Relaxed surfaces of BaNiO2 (Cmcm)

Miller indices refer to the conventional cell with roughly a = 5.7 Å, b = 9.2 Å, c = 4.8 Å. A slab's termination, or an adsorbate's site, needn't be the most stable one. Unless it was free, the lattice is the bulk crystal's, which may come from another functional.

A (010) slab with H added as an adsorbate (Ba8HNi8O16, net moment 1 μB), relaxed in RPBE with the first 16 atoms held:
33
Lattice="4.9155 5.8395 0 -4.9155 5.8395 0 0 0 23.3791" pbc="T T F"
Ba -3.687 5.839 6.817
Ba 1.229 5.839 6.817
O -1.229 1.631 7.411
O -1.229 4.209 7.411
O -1.229 7.47 7.411
O -1.229 10.048 7.411
Ni -2.449 2.92 8.072
Ni -0.009 2.92 8.072
Ni -2.449 8.759 8.072
Ni -0.009 8.759 8.072
O 1.229 1.619 8.799
O 1.229 4.22 8.799
O 1.229 7.458 8.799
O 1.229 10.06 8.799
Ba -1.229 5.839 9.619
Ba 3.687 5.839 9.619
Ba 1.227 2.917 11.261
Ba 1.227 8.759 11.26
O -1.23 4.541 12.067
O 3.692 4.528 12.071
O -1.231 7.138 12.068
O 3.692 7.157 12.065
Ni -2.463 5.839 12.786
Ni 0.006 5.84 12.783
Ni 2.462 5.84 12.893
Ni 4.913 5.839 12.915
O -3.644 4.54 13.477
O 1.194 4.544 13.467
O -3.646 7.134 13.478
O 1.193 7.135 13.468
Ba -1.236 2.877 14.096
Ba -1.231 8.803 14.094
H 3.703 5.845 14.24
